Relaxed surfaces of Cs2TeSe3 (P21/c)

Miller indices refer to the conventional cell with roughly a = 10.4 Å, b = 13.0 Å, c = 17.3 Å, beta = 124.4°. A slab's termination, or an adsorbate's site, needn't be the most stable one. Unless it was free, the lattice is the bulk crystal's, which may come from another functional.

A (11-2) slab (32 Cs, 48 Se and 16 Te atoms), relaxed in r2SCAN+rVV10 with the first 48 atoms held:
96
Lattice="16.5731 0 0 -6.7185 16.5675 0 0 0 32.0772" pbc="T T F"
Se -2.029 7.492 12.714
Te 9.559 15.468 13.016
Cs 14.538 3.866 13.134
Se 1.64 4.226 13.242
Te 4.141 4.314 13.19
Se -4.609 16.092 13.25
Se 4.595 6.755 13.308
Cs 11.306 8.776 13.628
Se 7.657 9.19 13.615
Cs 1.933 13.42 13.724
Se 0.647 9.979 14.034
Se 10.953 4.371 14.405
Cs 4.322 10.125 14.47
Se 14.935 0.299 14.59
Cs 8.047 1.989 14.721
Cs -3.163 13.055 14.667
Te -0.989 8.265 14.848
Se 9.854 12.099 15.071
Se 3.914 16.125 15.148
Cs 7.571 6.06 15.29
Se 4.793 3.487 15.461
Te 8.213 10.341 15.767
Cs 1.426 1.844 15.917
Se -0.331 15.27 15.912
Cs 2.256 6.37 16.16
Se -2.706 9.512 16.165
Te 5.324 14.44 16.31
Se -1.111 4.727 16.616
Cs 12.684 2.154 16.787
Se 9.622 8.656 16.929
Se 3.682 12.682 17.006
Te -2.048 16.516 17.23
Cs 12.208 6.225 17.356
Cs 0.126 11.727 17.41
Se 5.32 7.915 17.487
Cs 9.214 14.657 17.607
Se 9.302 3.843 17.672
Se -3.684 14.802 18.044
Cs 11.604 11.362 18.353
Cs 2.23 16.005 18.45
Se 5.879 15.591 18.462
Se 15.66 1.458 18.77
Se 2.041 3.988 18.835
Se 1.572 8.69 18.827
Te -0.459 3.899 18.887
Cs 5.717 4.348 18.943
Te 3.978 9.314 19.061
Se 5.711 0.722 19.363
Se 10.63 11.805 8.091
Se 6.046 11.148 9.086
Cs 8.467 2.313 9.247
Te 11.856 10.184 9.459
Se 5.19 0.771 9.713
Cs -4.181 14.517 9.726
Se 10.25 8.441 10.19
Cs 6.763 7.924 10.5
Te 4.409 12.351 10.453
Cs 1.901 1.863 10.622
Se 11.677 3.391 10.642
Se 8.959 16.25 10.722
Cs -0.867 10.673 10.78
Se 2.726 10.661 11.284
Cs 8.732 11.934 11.336
Cs 1.531 7.405 11.555
Se -4.184 11.508 11.571
Se -1.255 13.983 11.751
Se 1.779 16.474 11.775
Se 7.993 4.631 11.873
Te -0.717 16.399 11.891
Te 10.47 5.056 12.036
Cs 5.465 16.534 11.966
Se 5.507 13.018 12.622
Se 8.029 11.764 19.455
Te 9.785 3.158 20.041
Cs 8.071 8.247 20.111
Se 12.262 3.583 20.204
Te -2.319 8.382 20.187
Se 11.758 8.308 20.302
Se -1.781 10.798 20.327
Cs 2.151 0.809 20.522
Se 1.147 13.273 20.506
Cs 4.804 12.847 20.742
Se 10.81 14.12 20.793
Cs -2.169 14.109 21.297
Se 8.578 4.823 21.435
Se 4.578 8.531 21.356
Cs 1.78 6.351 21.455
Cs 13.492 0.29 21.577
Te 9.127 12.43 21.625
Se 3.286 16.341 21.887
Se -1.508 7.443 22.364
Cs 1.144 10.264 22.351
Te 1.681 14.597 22.619
Cs 11.788 5.901 22.83
Se 7.49 13.634 22.991
Se 2.906 12.976 23.986

A (130) slab (48 Cs, 72 Se and 24 Te atoms), relaxed in r2SCAN+rVV10 with the first 80 atoms held:
144
Lattice="17.3648 0 0 -0.3096 28.5813 0 0 0 31.3043" pbc="T T F"
Cs 0.679 10.152 12.577
Se 0.728 16.595 12.607
Cs 13.634 10.595 12.837
Te 8.118 20.341 12.897
Te 6.579 3.681 13.039
Se 2.762 13.113 13.041
Cs 6.285 14.679 13.016
Se 13.546 17.711 13.005
Se 7.314 11.17 13.107
Se 6.877 18.202 13.147
Se 6.641 25.374 13.063
Te 11.728 6.699 13.227
Se 1.419 22.208 13.306
Cs 14.967 14.467 13.432
Cs 0.321 25.931 13.368
Cs 13.276 26.402 13.573
Cs 3.47 19.016 13.882
Cs 2.088 2.369 14.023
Cs 16.425 19.487 14.087
Se 15.326 23.21 14.149
Te 5.327 10.137 14.227
Se 9.741 5.666 14.348
Se 9.869 27.216 14.308
Cs 10.77 2.157 14.439
Se 14.293 3.723 14.414
Te 10.476 13.156 14.416
Se 10.105 20.044 14.392
Se 3.2 27.707 14.45
Cs 3.422 6.241 14.618
Te 8.627 25.077 14.557
Se 16.327 0.241 14.847
Cs 16.376 6.684 14.878
Se 12.969 7.757 15.103
Se 9.41 15.266 15.221
Te 13.267 22.271 15.225
Se 5.611 3.271 15.303
Se 6.3 8.162 15.416
Cs 6.566 28.483 15.422
Cs 9.667 9.404 15.471
Se 15.993 11.567 15.495
Se 12.535 12.838 15.809
Cs 1.497 15.002 15.834
Se 4.863 16.244 15.889
Cs 4.288 24.505 15.883
Se 5.553 21.135 16.001
Te 15.261 2.135 16.079
Se 1.753 9.14 16.084
Se 15.559 16.649 16.201
Cs 12.152 17.722 16.426
Se 12.201 24.164 16.457
Cs 7.742 18.165 16.686
Te 2.227 27.91 16.747
Se 1.059 4.362 16.912
Te 0.687 11.25 16.888
Se 14.235 20.683 16.89
Cs 0.393 22.248 16.865
Se 7.654 25.281 16.854
Se 1.422 18.74 16.956
Se 0.985 25.771 16.996
Te 5.836 14.269 17.077
Se 13.202 1.196 17.156
Cs 12.104 4.919 17.217
Cs 9.076 22.037 17.281
Cs 7.694 5.39 17.423
Cs 14.943 26.585 17.731
Cs 13.561 9.939 17.872
Cs 10.533 27.056 17.936
Se 9.744 2.198 17.998
Te 16.801 17.707 18.077
Se 4.287 6.204 18.157
Se 3.85 13.236 18.197
Se 4.213 27.613 18.242
Se 14.983 6.695 18.3
Cs 4.879 9.727 18.289
Se 8.402 11.292 18.263
Te 4.585 20.725 18.266
Te 3.046 4.065 18.407
Cs 14.895 13.811 18.468
Se 10.436 7.811 18.697
Cs 10.485 14.254 18.727
Se 16.462 0.926 8.164
Se 0.032 6.217 8.351
Cs 1.886 2.959 8.994
Se 12.392 18.1 9.251
Te -0.177 27.601 9.329
Cs 1.153 18.203 9.409
Cs 5.935 18.931 9.663
Cs 3.09 6.836 9.991
Se 3.095 21.054 10.032
Cs 17.059 23.093 10.259
Te 16.248 5.761 10.484
Se 15.652 19.88 10.522
Se 4.016 16.156 10.644
Te 14.373 17.713 10.622
Se 9.039 20.253 10.598
Se 15.34 26.525 10.64
Se 2.756 24.916 10.861
Se 1.578 0.089 11.098
Cs 4.854 27.893 11.305
Te 2.04 14.828 11.399
Se 15.5 7.902 11.488
Cs 15.676 1.758 11.606
Se 4.488 3.915 11.62
Cs 12.36 20.964 11.587
Te 3.405 22.746 11.852
Se 0.773 4.964 11.974
Se 10.813 8.64 11.991
Cs 10.211 16.985 11.994
Cs 7.481 7.513 12.059
Se 11.452 13.566 12.179
Se 7.761 1.63 12.346
Se 4.109 9.027 12.329
Se 7.055 15.379 18.976
Se 3.403 22.776 18.958
Se 17.076 10.84 19.125
Cs 3.682 16.893 19.245
Cs 0.952 7.421 19.311
Se 0.351 15.766 19.313
Se 10.39 19.442 19.331
Te 7.758 1.66 19.452
Cs 16.169 3.442 19.717
Se 6.676 20.491 19.684
Cs 12.852 22.648 19.699
Se 13.029 16.504 19.816
Te 9.123 9.578 19.905
Cs 6 25.094 19.999
Se 9.586 24.316 20.206
Se 8.098 28.071 20.443
Se 2.125 4.153 20.706
Te 14.155 6.693 20.682
Se 7.147 8.25 20.66
Se 12.879 26.462 20.665
Se 12.876 4.526 20.782
Te 12.281 18.645 20.82
Cs 11.469 1.313 21.045
Se 8.069 3.352 21.273
Cs 8.073 17.57 21.313
Cs 5.229 5.475 21.642
Cs 10.011 6.203 21.896
Te 11.031 25.386 21.975
Se 16.136 6.306 22.053
Cs 9.278 21.447 22.311
Se 11.132 18.189 22.953
Se 12.066 23.48 23.14

A (130) slab (80 Cs, 120 Se and 40 Te atoms), relaxed in r2SCAN+rVV10 with the first 80 atoms held:
240
Lattice="17.3648 0 0 -0.3096 28.5813 0 0 0 39.003" pbc="T T F"
Cs 12.152 17.722 16.426
Se 12.201 24.164 16.457
Cs 7.742 18.165 16.686
Te 2.227 27.91 16.747
Se 1.059 4.362 16.912
Te 0.687 11.25 16.888
Se 14.235 20.683 16.89
Cs 0.393 22.248 16.865
Se 7.654 25.281 16.854
Se 1.422 18.74 16.956
Se 0.985 25.771 16.996
Te 5.836 14.269 17.077
Se 13.202 1.196 17.156
Cs 12.104 4.919 17.217
Cs 9.076 22.037 17.281
Cs 7.694 5.39 17.423
Cs 14.943 26.585 17.731
Cs 13.561 9.939 17.872
Cs 10.533 27.056 17.936
Se 9.744 2.198 17.998
Te 16.801 17.707 18.077
Se 4.287 6.204 18.157
Se 3.85 13.236 18.197
Se 4.213 27.613 18.242
Se 14.983 6.695 18.3
Cs 4.879 9.727 18.289
Se 8.402 11.292 18.263
Te 4.585 20.725 18.266
Te 3.046 4.065 18.407
Cs 14.895 13.811 18.468
Se 10.436 7.811 18.697
Cs 10.485 14.254 18.727
Se 7.078 15.327 18.952
Te 7.685 1.26 19.075
Se 3.519 22.836 19.07
Se 17.084 10.84 19.152
Cs 0.984 7.471 19.271
Se 0.409 15.731 19.265
Cs 3.775 16.973 19.32
Se 10.102 19.137 19.345
Cs 16.071 3.493 19.732
Se 6.644 20.408 19.658
Cs 12.97 22.572 19.683
Se 16.337 23.814 19.738
Se 17.336 0.123 19.851
Te 9.37 9.704 19.928
Se 13.227 16.709 19.933
Se 9.668 24.218 20.051
Se 6.619 3.153 20.306
Cs 6.261 25.291 20.276
Cs 1.851 25.734 20.535
Te 14.01 6.899 20.596
Cs 12.176 1.237 20.714
Se 2.073 4.269 20.703
Te 12.161 18.82 20.737
Se 8.344 28.253 20.74
Se 12.768 4.76 20.846
Se 12.532 11.932 20.761
Se 12.896 26.309 20.806
Te -0.055 21.838 20.926
Se 7.311 8.766 21.005
Cs 3.494 1.025 21.131
Cs 6.212 12.489 21.067
Cs 1.802 12.96 21.272
Cs 9.361 5.574 21.58
Cs 7.67 17.508 21.722
Cs 4.951 6.045 21.786
Se 3.853 9.768 21.847
Te 10.909 25.277 21.926
Se 15.76 13.774 22.007
Se 15.323 20.805 22.047
Se 15.996 6.602 22.091
Se 9.091 14.264 22.149
Cs 16.352 17.297 22.138
Se 2.51 18.862 22.113
Te 16.058 28.295 22.115
Te 14.519 11.635 22.256
Cs 9.003 21.38 22.317
Se 4.544 15.381 22.546
Cs 4.593 21.823 22.577
Se 16.544 0.59 8.055
Se 16.802 5.722 8.462
Cs 1.748 2.875 9.014
Se 12.281 18.269 9.272
Cs 1.158 18.012 9.437
Te -0.093 27.366 9.363
Cs 6.042 19.275 9.599
Cs 2.34 7.016 10.155
Se 2.932 20.885 10.284
Se 15.692 19.825 10.422
Cs -0.249 22.99 10.514
Te 14.262 17.77 10.611
Se 15.408 26.343 10.701
Te 16.013 5.844 10.784
Se 8.928 20.893 10.79
Se 2.851 24.823 10.827
Se 4.175 16.482 10.974
Se 1.285 28.576 11.098
Cs 4.858 27.826 11.262
Cs 15.576 1.546 11.434
Te 2.412 14.789 11.5
Se 16.42 8.19 11.568
Cs 12.401 21.147 11.572
Se 4.21 3.999 11.678
Se 10.902 8.368 11.808
Te 3.537 22.708 11.902
Se 0.468 4.618 12.031
Cs 7.481 7.421 11.961
Cs 10.154 17.209 12.027
Se 4.176 9.006 12.18
Se 11.322 13.616 12.155
Se 7.524 1.758 12.343
Se 0.584 16.19 12.522
Cs 13.56 10.444 12.785
Cs 1.085 10.68 12.859
Se 7.442 11.049 12.96
Cs 6.636 14.652 12.98
Se 13.522 17.932 13.015
Se 6.822 18.463 12.982
Te 6.297 3.774 13.081
Te 8.075 20.636 13.1
Se 6.553 25.229 13.071
Te 11.767 6.537 13.223
Se 3.341 13.33 13.276
Cs 0.433 25.868 13.414
Cs 14.681 14.587 13.48
Se 1.729 22.371 13.612
Cs 13.233 26.284 13.601
Cs 3.365 18.889 13.793
Te 5.405 10.163 14.038
Cs 16.513 19.528 14.024
Se 15.248 23.189 14.027
Cs 2.029 2.244 14.068
Se 14.054 3.54 14.167
Se 9.825 27.189 14.232
Cs 10.622 2.093 14.354
Se 9.713 5.633 14.359
Te 10.451 13.185 14.431
Se 10.146 20.087 14.416
Te 8.544 25.05 14.512
Se 3.23 27.691 14.476
Cs 3.311 6.26 14.601
Se 16.189 0.154 14.742
Cs 16.318 6.531 14.921
Se 12.969 7.734 15.065
Te 13.251 22.249 15.233
Se 6.239 8.177 15.335
Se 9.515 15.352 15.262
Se 5.416 3.292 15.375
Cs 9.665 9.36 15.395
Se 15.999 11.677 15.485
Cs 6.568 28.496 15.452
Se 12.532 12.751 15.778
Se 4.921 16.235 15.845
Cs 4.271 24.443 15.825
Te 15.159 2.114 15.899
Cs 1.524 15.029 15.869
Se 5.542 21.07 15.991
Se 1.693 9.113 16.087
Se 15.574 16.668 16.178
Se 1.172 22.877 22.825
Se 15.362 1.85 22.916
Se 11.203 18.475 23.012
Te 1.897 8.849 23.104
Cs 15.221 24.517 23.134
Cs 12.474 15.102 23.178
Se 11.825 23.31 23.158
Se 4.214 26.794 23.225
Se 0.747 27.868 23.518
Cs 7.39 1.603 23.608
Se 11.639 7.672 23.628
Cs 10.178 11.049 23.551
Se 10.816 2.787 23.668
Se 7.23 24.193 23.741
Te 3.494 17.296 23.77
Se 4.086 3.23 23.938
Cs 0.737 4.433 24.082
Se 0.866 10.81 24.261
Cs 13.744 4.704 24.402
Se 13.516 11.854 24.527
Te 8.201 14.495 24.491
Se 7.342 5.33 24.643
Cs 6.433 8.871 24.649
Se 6.599 19.458 24.587
Te 6.295 26.36 24.572
Se 3.002 7.424 24.836
Se 6.92 12.356 24.771
Cs 15.026 8.72 24.935
Te 11.65 0.801 24.965
Se 1.498 16.356 24.976
Cs 0.233 20.017 24.979
Cs 13.381 20.656 25.21
Cs 3.513 13.261 25.402
Se 15.016 17.174 25.391
Cs 2.065 24.958 25.523
Cs 16.312 13.677 25.589
Se 13.405 26.215 25.727
Te 5.288 4.427 25.78
Te 10.759 7.189 25.922
Se 10.192 14.316 25.932
Te 8.671 18.909 25.903
Se 9.924 21.082 26.021
Se 3.224 21.613 25.988
Cs 10.109 24.893 26.023
Se 9.304 28.496 26.043
Cs 15.97 0.284 26.144
Cs 3.495 0.52 26.218
Se 16.162 23.355 26.481
Se 9.532 9.206 26.66
Se 12.879 1.958 26.823
Se 5.423 25.929 26.848
Cs 9.574 3.543 27.042
Se 16.587 6.346 26.972
Cs 6.591 22.336 26.976
Te 13.209 16.837 27.101
Se 6.153 2.596 27.195
Se 12.846 6.965 27.325
Se 0.636 2.774 27.434
Cs 4.345 18.398 27.431
Te 14.334 24.756 27.503
Cs 1.479 9.418 27.569
Cs 11.888 11.719 27.741
Se 15.461 10.969 27.905
Se 12.571 23.063 28.028
Te 1.042 5.12 28.219
Se 13.895 14.723 28.176
Se 7.818 18.652 28.212
Se 1.337 13.202 28.302
Te 2.483 21.775 28.392
Cs 16.995 16.555 28.489
Se 1.054 19.72 28.581
Se 13.814 18.66 28.719
Cs 14.715 3.947 28.848
Cs 10.704 20.271 29.404
Te 16.839 12.179 29.64
Cs 15.587 21.533 29.566
Se 4.465 21.276 29.731
Cs 15.307 8.089 29.989
Se 0.253 5.242 30.541
Se 0.511 10.374 30.948

A (12-3) slab (48 Cs, 72 Se and 24 Te atoms), relaxed in r2SCAN+rVV10 with the first 66 atoms held:
144
Lattice="19.2768 0 0 -8.2379 22.9627 0 0 0 30.484" pbc="T T F"
Se 4.705 11.365 12.506
Se 9.522 2.046 12.622
Cs 17.307 2.177 12.706
Te 6.832 15.972 12.726
Se 8.272 5.899 12.804
Se -6.088 19.169 12.827
Se 8.389 10.197 12.946
Te 3.117 5.247 13.074
Te 6.059 9.344 13.094
Se -3.182 15.877 13.071
Se 4.121 21.677 13.097
Se 0.787 4.394 13.222
Se 7.026 18.385 13.341
Se 0.904 8.692 13.364
Te -5.894 21.581 13.442
Cs 11.146 12.414 13.462
Se -0.346 12.545 13.546
Te 10.038 4.304 13.557
Se 4.471 3.226 13.662
Se 12.048 8.968 13.66
Se 11.073 22.333 14.057
Se -0.179 19.819 14.466
Cs 3.353 18.504 14.553
Cs 7.459 21.803 14.55
Cs 6.659 0.424 14.666
Cs 13.558 5.781 14.686
Te -3.91 14.254 14.807
Cs 0.097 15.958 14.765
Se 14.109 2.227 14.858
Se 3.729 14.885 14.928
Cs 10.378 17.522 14.922
Cs 6.862 12.789 15.115
Se 15.671 9.027 15.169
Se 13.017 14.953 15.315
Cs 2.548 11.191 15.369
Cs -0.967 6.457 15.562
Se 5.681 9.095 15.556
Se -4.698 21.753 15.626
Cs 9.314 8.021 15.719
Te 13.321 9.726 15.677
Cs 10.989 0.593 15.818
Cs -4.147 18.198 15.798
Cs 1.952 2.176 15.934
Cs 6.058 5.476 15.931
Se 9.59 4.16 16.018
Se 17.615 1.647 16.427
Se -2.637 15.011 16.824
Se 4.94 20.753 16.822
Se 9.757 11.434 16.938
Te -0.627 19.676 16.928
Te 15.305 2.398 17.042
Cs -1.735 11.566 17.022
Se 2.384 5.594 17.143
Se 8.506 15.288 17.12
Se 8.624 19.585 17.262
Se 5.29 2.303 17.387
Se 12.593 8.103 17.413
Te 3.351 14.636 17.39
Te 6.294 18.733 17.41
Se 1.021 13.783 17.538
Se 15.499 4.811 17.657
Se 1.139 18.08 17.68
Te 2.578 8.007 17.758
Cs 11.381 21.802 17.778
Se -0.112 21.934 17.862
Se 4.705 12.615 17.978
Se 4.423 1.817 8.081
Se 8.183 0.869 8.558
Se 0.815 15.311 8.596
Se -0.673 19.061 8.585
Se 15.782 6.113 8.725
Te -2.347 22.912 8.729
Se 12.722 9.918 8.784
Te 1.271 17.675 9.167
Cs 10.9 2.939 9.262
Se 3.891 22.61 9.289
Te 13.138 12.257 9.398
Se 10.946 13.34 9.948
Se -0.545 10.386 10.158
Cs 7.512 12.684 10.211
Cs -1.949 13.769 10.317
Cs -0.267 6.52 10.38
Cs 2.835 9.17 10.433
Cs 4.88 19.324 10.43
Te 15.033 4.743 10.599
Se 3.42 5.53 10.614
Se 5.617 15.806 10.571
Cs 6.551 3.349 10.703
Cs 10.36 8.116 10.715
Cs 2.517 1.8 10.989
Se 7.404 22.355 10.976
Se 12.696 5.464 11.149
Cs 0.909 21.553 11.145
Cs 14.948 8.766 11.319
Se -2.736 22.66 11.257
Te 13.308 0.257 11.371
Cs 9.777 19.765 11.374
Cs 2.471 14.239 11.544
Se 14.304 12.339 11.651
Cs 12.852 15.785 11.662
Se 1.308 17.79 11.718
Cs -2.39 19.042 11.67
Se 9.169 15.305 12.097
Se 16.406 5.595 12.551
Te -0.889 10.279 12.626
Te 10.299 13.701 17.858
Se 12.282 18.385 17.933
Se 0.241 8.674 18.387
Cs 11.801 4.937 18.814
Se 8.103 6.19 18.766
Cs 15.835 8.194 18.822
Se 14.383 11.641 18.833
Cs 6.94 9.741 18.94
Te 4.341 0.76 19.113
Cs -0.367 4.215 19.11
Se 12.146 1.32 19.227
Cs 13.739 15.213 19.165
Cs 8.501 2.427 19.339
Se -3.285 18.515 19.335
Se 2.007 1.624 19.508
Cs 6.894 22.179 19.495
Cs -0.949 15.864 19.769
Cs 2.86 20.63 19.781
Se 3.794 8.173 19.913
Se 5.99 18.449 19.87
Te -5.622 19.236 19.885
Cs 4.53 4.656 20.054
Cs 6.576 14.81 20.051
Cs 9.678 17.459 20.104
Cs 11.36 10.211 20.168
Cs 1.898 11.295 20.273
Se 9.956 13.594 20.326
Se -1.536 10.64 20.536
Te -3.727 11.722 21.086
Se 5.519 1.369 21.195
Cs -1.489 21.041 21.223
Te 8.139 6.304 21.317
Se -3.312 14.061 21.7
Te 11.757 1.067 21.755
Se -6.372 17.866 21.759
Se 9.465 0.148 21.926
Se 10.083 4.919 21.899
Se 8.596 8.669 21.888
Se 4.988 22.163 22.403

A (11-1) slab (32 Cs, 48 Se and 16 Te atoms), relaxed in r2SCAN+rVV10 with the first 54 atoms held:
96
Lattice="14.2742 0 0 0.3168 16.5701 0 0 0 34.3695" pbc="T T F"
Cs 12.789 10.366 12.847
Se 9.242 10.519 12.784
Cs 9.679 14.161 12.975
Cs 5.862 11.602 13.318
Cs 2.752 15.398 13.445
Se 6.299 15.244 13.509
Se 0.792 7.543 13.953
Te 4.74 7.345 14.134
Se 11.159 7.42 14.239
Se 6.602 5.673 14.259
Se 10.1 0.815 14.399
Cs 2.383 4.145 14.355
Se 13.897 13.726 14.444
Cs 6.445 2.001 14.711
Cs 1.8 10.778 15.329
Se 13.278 4.424 15.53
Te 13.223 6.926 15.532
Cs 9.731 4.328 15.666
Cs 13.47 0.744 15.8
Se 5.219 9.054 15.892
Te 6.245 14.689 15.948
Te 12.035 13.232 16.046
Se 4.18 13.319 16.142
Se 8.087 13.012 16.198
Se 3.027 1.068 16.267
Cs 9.05 9.437 16.311
Se 12.42 10.819 16.554
Se 3.121 4.815 17.815
Cs 6.491 6.197 18.058
Se 12.514 14.566 18.102
Se 11.361 2.315 18.228
Se 7.454 2.622 18.171
Te 3.506 2.402 18.324
Te 9.297 0.945 18.421
Se 10.323 6.581 18.478
Cs 2.071 14.89 18.57
Cs 5.81 11.306 18.704
Te 2.318 8.708 18.837
Se 2.263 11.21 18.84
Cs 13.741 4.856 19.041
Cs 9.096 13.634 19.659
Se 1.644 1.908 19.926
Cs 13.158 11.489 20.014
Se 5.441 14.819 19.971
Se 4.382 8.214 20.13
Se 8.94 9.961 20.111
Te 10.802 8.289 20.236
Se 0.475 8.091 20.417
Cs 12.789 0.236 20.924
Se 9.242 0.39 20.861
Cs 9.679 4.032 21.052
Cs 5.862 1.473 21.395
Cs 2.752 5.269 21.522
Se 6.299 5.115 21.586
Se 0.515 11.873 8.875
Te 2.674 12.65 9.792
Se 2.712 15.15 9.806
Se 11.412 11.956 9.902
Cs 6.321 15.985 9.968
Se 7.402 12.745 10.144
Te 9.16 11.02 10.304
Se 9.66 0.136 10.448
Cs 1.796 8.754 10.548
Cs 13.454 14.872 10.603
Te 1.939 2.293 10.698
Se 1.91 4.809 10.66
Cs 5.518 4.761 10.747
Cs 8.622 7.283 11.752
Se 4.058 1.791 11.93
Se 5.136 8.322 11.864
Cs 12.817 4.906 12.008
Te 10.4 1.791 12.116
Se 8.745 3.702 12.149
Se 2.315 12 12.204
Se 0.132 1.666 12.299
Se 1.135 13.968 22.071
Se 13.226 3.634 22.166
Se 6.797 11.932 22.22
Te 5.141 13.843 22.253
Cs 2.725 10.728 22.362
Se 11.484 13.843 22.439
Se 10.405 7.312 22.505
Cs 6.919 8.351 22.617
Cs 10.023 10.873 23.622
Se 13.631 10.825 23.709
Te 13.602 13.341 23.671
Cs 2.087 0.763 23.767
Cs 13.746 6.88 23.822
Se 5.882 15.498 23.921
Te 6.381 4.614 24.065
Se 8.139 2.889 24.226
Cs 9.537 16.219 24.402
Se 4.129 3.678 24.468
Se 12.829 0.484 24.564
Te 12.868 2.985 24.577
Se 0.752 3.761 25.495

A (11-1) slab (48 Cs, 72 Se and 24 Te atoms), relaxed in r2SCAN+rVV10 with the first 48 atoms held:
144
Lattice="14.2742 0 0 0.3168 16.5701 0 0 0 42.4467" pbc="T T F"
Se 3.121 4.815 17.815
Cs 6.491 6.197 18.058
Se 12.514 14.566 18.102
Se 11.361 2.315 18.228
Se 7.454 2.622 18.171
Te 3.506 2.402 18.324
Te 9.297 0.945 18.421
Se 10.323 6.581 18.478
Cs 2.071 14.89 18.57
Cs 5.81 11.306 18.704
Te 2.318 8.708 18.837
Se 2.263 11.21 18.84
Cs 13.741 4.856 19.041
Cs 9.096 13.634 19.659
Se 1.644 1.908 19.926
Cs 13.158 11.489 20.014
Se 5.441 14.819 19.971
Se 4.382 8.214 20.13
Se 8.94 9.961 20.111
Te 10.802 8.289 20.236
Se 0.475 8.091 20.417
Cs 12.789 0.236 20.924
Se 9.242 0.39 20.861
Cs 9.679 4.032 21.052
Cs 5.862 1.473 21.395
Cs 2.752 5.269 21.522
Se 6.299 5.115 21.586
Se 1.108 13.984 22.03
Te 5.056 13.786 22.211
Se 6.918 12.114 22.336
Se 11.476 13.86 22.317
Cs 2.7 10.586 22.432
Se 13.897 3.597 22.521
Se 10.417 7.256 22.476
Cs 6.762 8.441 22.788
Cs 1.8 0.649 23.406
Se 13.595 10.865 23.607
Te 13.54 13.367 23.61
Cs 10.048 10.769 23.743
Cs 13.787 7.185 23.877
Te 6.245 4.56 24.025
Se 5.535 15.494 23.969
Te 12.035 3.103 24.123
Se 4.18 3.19 24.219
Se 8.087 2.883 24.276
Se 3.344 7.509 24.344
Cs 9.367 15.878 24.388
Se 12.42 0.69 24.631
Se 0.274 11.826 9.113
Te 2.539 12.568 9.805
Se 2.618 15.067 9.802
Se 11.179 12.118 9.884
Cs 6.266 15.793 9.985
Se 7.152 12.447 10.172
Te 9.082 10.92 10.383
Se 9.577 0.151 10.544
Cs 1.834 8.66 10.481
Cs 13.328 15.008 10.497
Se 1.925 4.72 10.604
Te 1.93 2.209 10.653
Cs 5.525 4.662 10.808
Se 4.033 1.671 11.898
Cs 12.799 4.885 11.947
Cs 8.52 7.233 11.888
Se 5.051 8.204 11.961
Se 2.438 11.883 12.22
Se 0.102 1.623 12.25
Te 10.351 1.717 12.288
Se 8.786 3.695 12.258
Cs 12.959 10.638 12.628
Se 9.337 10.451 12.871
Cs 9.609 14.041 12.922
Cs 5.877 11.52 13.39
Cs 2.681 15.326 13.426
Se 6.255 15.201 13.531
Se 0.829 7.525 13.763
Se 11.259 7.556 14.059
Te 4.631 7.239 14.233
Cs 2.377 4.059 14.299
Se 6.476 5.535 14.34
Se 13.765 13.841 14.356
Se 9.93 0.722 14.545
Cs 6.427 1.922 14.715
Te 13.277 6.979 15.388
Cs 1.708 10.788 15.379
Se 13.295 4.472 15.481
Cs 13.39 0.743 15.747
Cs 9.744 4.368 15.737
Se 5.172 8.973 15.927
Te 11.981 13.279 16.024
Te 6.204 14.666 15.97
Se 8.068 13.014 16.232
Se 4.156 13.28 16.189
Se 3 1.059 16.275
Cs 9.108 9.467 16.318
Se 12.437 10.868 16.495
Se 3.421 11.207 25.952
Cs 6.75 12.608 26.129
Se 12.542 4.446 26.171
Se 7.79 9.061 26.215
Se 11.702 8.795 26.257
Te 3.877 8.796 26.423
Te 9.654 7.409 26.477
Se 10.686 13.102 26.52
Cs 5.797 1.137 26.71
Cs 2.152 4.761 26.7
Se 2.246 1.033 26.966
Cs 14.15 11.287 27.067
Te 2.581 15.096 27.059
Cs 9.114 3.582 27.732
Se 5.611 4.783 27.902
Cs 13.164 1.446 28.148
Se 2.093 8.234 28.09
Se 9.382 16.54 28.107
Te 11.227 14.836 28.214
Se 4.599 14.519 28.388
Se 0.755 14.55 28.684
Se 9.603 6.873 28.916
Cs 13.177 6.749 29.021
Cs 9.981 10.555 29.057
Cs 6.249 8.034 29.525
Se 6.521 11.624 29.576
Cs 2.899 11.437 29.819
Se 6.755 1.81 30.189
Te 5.19 3.788 30.159
Se 1.165 3.881 30.197
Se 13.421 10.192 30.227
Cs 2.742 0.62 30.5
Se 11.508 3.834 30.548
Se 10.807 13.871 30.486
Cs 7.338 14.842 30.559
Cs 10.016 0.843 31.639
Se 13.616 0.785 31.842
Te 13.611 3.296 31.794
Se 5.964 5.354 31.903
Cs 2.53 7.067 31.95
Cs 14.024 13.415 31.965
Te 6.776 11.155 32.063
Se 8.706 9.628 32.275
Cs 9.592 6.282 32.461
Se 13.24 7.008 32.644
Te 13.319 9.507 32.642
Se 4.679 9.957 32.562
Se 1.31 10.249 33.333
